Relaxed surfaces of CaPd2Au4 (I4/mmm)

Miller indices refer to the conventional cell with roughly a = 7.0 Å, c = 5.5 Å. A slab's termination, or an adsorbate's site, needn't be the most stable one. Unless it was free, the lattice is the bulk crystal's, which may come from another functional.

A (110) slab (8 Au, 2 Ca and 4 Pd atoms), relaxed in RPBE with the first 7 atoms held:
14
Lattice="5.5098 0 0 2.7549 4.9987 0 0 0 23.0128" pbc="T T F"
Au 0 0 6.398
Au 2.755 0 6.929
Pd 1.377 2.499 6.865
Pd 4.132 2.499 6.865
Ca 0 0 9.254
Au 2.755 2.005 9.254
Au 5.51 2.994 9.254
Au 2.755 0 11.202
Pd 1.377 2.499 11.757
Pd 4.132 2.499 11.757
Au 0 0 12.313
Ca 2.755 0 14.101
Au 5.51 2.055 14.3
Au 2.755 2.944 14.3

A (110) slab with CO added as an adsorbate (8 Au, 1 C, 2 Ca, 1 O and 4 Pd atoms), relaxed in RPBE with the first 7 atoms held:
16
Lattice="5.5098 0 0 2.7549 4.9987 0 0 0 23.0128" pbc="T T F"
Au 5.51 2.041 6.23
Au 2.755 2.958 6.23
Ca 2.755 0 6.369
Au 0 0 8.265
Pd 1.377 2.499 8.759
Pd 4.132 2.499 8.759
Au 2.755 0 9.254
Ca 5.509 0.003 11.246
Au 2.755 1.961 11.249
Au 5.51 3.056 11.295
Au 2.755 0.059 13.441
Pd 4.118 2.629 13.76
Pd 6.902 2.629 13.759
Au 5.51 0.196 14.131
C 2.755 2.489 15.248
O 2.755 2.38 16.415

A (110) slab with CO added as an adsorbate (8 Au, 1 C, 2 Ca, 1 O and 4 Pd atoms), relaxed in RPBE with the first 7 atoms held:
16
Lattice="5.5098 0 0 2.7549 4.9987 0 0 0 23.0128" pbc="T T F"
Au 5.51 2.041 6.23
Au 2.755 2.958 6.23
Ca 2.755 0 6.369
Au 0 0 8.265
Pd 1.377 2.499 8.759
Pd 4.132 2.499 8.759
Au 2.755 0 9.254
Ca 5.512 0.009 11.209
Au 2.718 1.988 11.258
Au 5.549 3.035 11.295
Au 2.678 0.065 13.447
Pd 4.052 2.584 13.605
Pd 6.808 2.576 13.854
Au 5.429 0.087 14.062
C 1.446 2.544 15.748
O 1.512 2.524 16.9

A (110) slab with C added as an adsorbate (8 Au, 1 C, 2 Ca and 4 Pd atoms), relaxed in RPBE with the first 7 atoms held:
15
Lattice="5.5098 0 0 2.7549 4.9987 0 0 0 23.0128" pbc="T T F"
Au 5.51 2.041 6.23
Au 2.755 2.958 6.23
Ca 2.755 0 6.369
Au 0 0 8.265
Pd 1.377 2.499 8.759
Pd 4.132 2.499 8.759
Au 2.755 0 9.254
Au 2.754 1.997 11.209
Au 5.509 3.054 11.246
Ca 5.509 0.031 11.42
Au 2.753 0.037 13.344
Pd 4.135 2.547 13.7
Pd 6.881 2.547 13.7
Au 5.508 0.264 14.566
C 2.754 3.252 14.771

A (110) slab (8 Au, 2 Ca and 4 Pd atoms), relaxed in RPBE with the first 7 atoms held:
14
Lattice="5.5098 0 0 2.7549 4.9987 0 0 0 23.0128" pbc="T T F"
Au 5.51 2.041 6.23
Au 2.755 2.958 6.23
Ca 2.755 0 6.369
Au 0 0 8.265
Pd 1.377 2.499 8.759
Pd 4.132 2.499 8.759
Au 2.755 0 9.254
Ca 5.51 0.001 11.253
Au 2.755 1.953 11.264
Au 5.51 3.05 11.263
Au 2.755 0.02 13.562
Pd 4.131 2.522 13.648
Pd 6.888 2.522 13.648
Au 5.509 0.024 14.124

A (110) slab with O added as an adsorbate (8 Au, 2 Ca, 1 O and 4 Pd atoms), relaxed in r2SCAN with the first 7 atoms held:
15
Lattice="5.3957 0 0 2.6979 4.9025 0 0 0 22.8573" pbc="T T F"
Au 0 0 6.409
Pd 1.349 2.451 6.841
Pd 4.047 2.451 6.841
Au 2.698 0 6.936
Ca 0 0 9.195
Au 2.698 1.968 9.195
Au 5.396 2.935 9.195
Au 2.733 0.013 11.212
Pd 1.369 2.478 11.554
Pd 4.06 2.478 11.649
Au 0.044 0.045 12.152
Au 2.646 2.979 14.002
Au 5.225 2.031 14.087
Ca 2.557 0.049 14.307
O 1.49 1.641 15.271

A (110) slab with O added as an adsorbate (8 Au, 2 Ca, 1 O and 4 Pd atoms), relaxed in r2SCAN with the first 7 atoms held:
15
Lattice="5.3957 0 0 2.6979 4.9025 0 0 0 22.8573" pbc="T T F"
Au 0 0 6.409
Pd 1.349 2.451 6.841
Pd 4.047 2.451 6.841
Au 2.698 0 6.936
Ca 0 0 9.195
Au 2.698 1.968 9.195
Au 5.396 2.935 9.195
Au 2.699 0 11.261
Pd 4.04 2.436 11.625
Pd 6.738 2.467 11.625
Au 0.014 0 11.968
Au 5.46 1.877 14.029
Au 2.762 3.026 14.029
Ca 2.846 0 14.434
O 4.905 0 15.059

A (110) slab with OH added as an adsorbate (8 Au, 2 Ca, 1 H, 1 O and 4 Pd atoms), relaxed in r2SCAN with the first 7 atoms held:
16
Lattice="5.3957 0 0 2.6979 4.9025 0 0 0 22.8573" pbc="T T F"
Au 0 0 6.409
Pd 1.349 2.451 6.841
Pd 4.047 2.451 6.841
Au 2.698 0 6.936
Ca 0 0 9.195
Au 2.698 1.968 9.195
Au 5.396 2.935 9.195
Au 5.355 4.892 11.163
Pd 4.031 2.433 11.633
Pd 6.725 2.435 11.626
Au 8.046 4.88 12.078
Au 2.687 2.876 14.045
Au 5.358 1.96 14.056
Ca 5.266 4.872 14.187
O 0.9 0.223 15.515
H 0.53 0.272 16.397

A (110) slab with OH added as an adsorbate (8 Au, 2 Ca, 1 H, 1 O and 4 Pd atoms), relaxed in r2SCAN with the first 7 atoms held:
16
Lattice="5.3957 0 0 2.6979 4.9025 0 0 0 22.8573" pbc="T T F"
Au 0 0 6.409
Pd 1.349 2.451 6.841
Pd 4.047 2.451 6.841
Au 2.698 0 6.936
Ca 0 0 9.195
Au 2.698 1.968 9.195
Au 5.396 2.935 9.195
Au 5.397 4.893 11.163
Pd 1.357 2.445 11.596
Pd 4.04 2.444 11.597
Au 5.397 0.018 12.238
Au 5.398 2.158 13.988
Au 2.701 3.034 14.131
Ca 2.7 0.125 14.177
O 2.696 1.44 15.829
H 2.672 1.866 16.686
